Relaxed crystal structures

Pu5AgHg2 (Pn-3m), relaxed in r2SCAN:
{"group": "Pn-3m", "origin": 2, "cell": {"a": 7.356}, "sites": [["Pu", "4b", 0, 0, 0], ["Pu", "6d", 0.25, 0.75, 0.75], ["Ag", "2a", 0.25, 0.25, 0.25], ["Hg", "4c", 0.5, 0.5, 0.5]]}

Pu5AgHg2 (P2/m), relaxed in r2SCAN:
{"group": "P2/m", "cell": {"a": 3.972, "b": 3.561, "c": 14.973, "beta": 91.19}, "sites": [["Pu", "1a", 0, 0, 0], ["Pu", "2n", 0.4705, 0.5, 0.1342], ["Pu", "2n", 0.4902, 0.5, 0.3793], ["Ag", "1c", 0, 0, 0.5], ["Hg", "2m", 0.0223, 0, 0.7469]]}

Pu5AgHg2 (Cmmm), relaxed in r2SCAN:
{"group": "Cmmm", "cell": {"a": 10.233, "b": 7.895, "c": 5.239}, "sites": [["Ag", "2a", 0, 0, 0], ["Hg", "4h", 0.274, 0, 0.5], ["Pu", "2b", 0.5, 0, 0], ["Pu", "4e", 0.25, 0.25, 0], ["Pu", "4j", 0, 0.218, 0.5]]}

Pu5AgHg2 (I4/mcm), relaxed in r2SCAN:
{"group": "I4/mcm", "cell": {"a": 12.402, "c": 5.614}, "sites": [["Ag", "4a", 0, 0, 0.25], ["Pu", "4b", 0, 0.5, 0.25], ["Hg", "8h", 0.1656, 0.6656, 0], ["Pu", "16k", 0.0776, 0.2149, 0]]}

Pu5AgHg2 (I4/mcm), relaxed in r2SCAN:
{"group": "I4/mcm", "cell": {"a": 8.495, "c": 12.299}, "sites": [["Ag", "4a", 0, 0, 0.25], ["Pu", "4c", 0, 0, 0], ["Hg", "8h", 0.3639, 0.8639, 0], ["Pu", "16l", 0.1582, 0.6582, 0.1572]]}

Pu5AgHg2 (Cmcm), relaxed in r2SCAN:
{"group": "Cmcm", "cell": {"a": 16.246, "b": 9.332, "c": 5.787}, "sites": [["Pu", "8e", 0.3353, 0, 0], ["Pu", "4c", 0, 0.2411, 0.25], ["Pu", "8g", 0.1173, 0.8785, 0.25], ["Ag", "4c", 0, 0.5972, 0.25], ["Hg", "8g", 0.3013, 0.6965, 0.25]]}

Pu5AgHg2 (I4/mmm), relaxed in r2SCAN:
{"group": "I4/mmm", "cell": {"a": 7.452, "c": 7.564}, "sites": [["Pu", "2a", 0, 0, 0], ["Pu", "8f", 0.25, 0.25, 0.25], ["Ag", "2b", 0, 0, 0.5], ["Hg", "4c", 0, 0.5, 0]]}
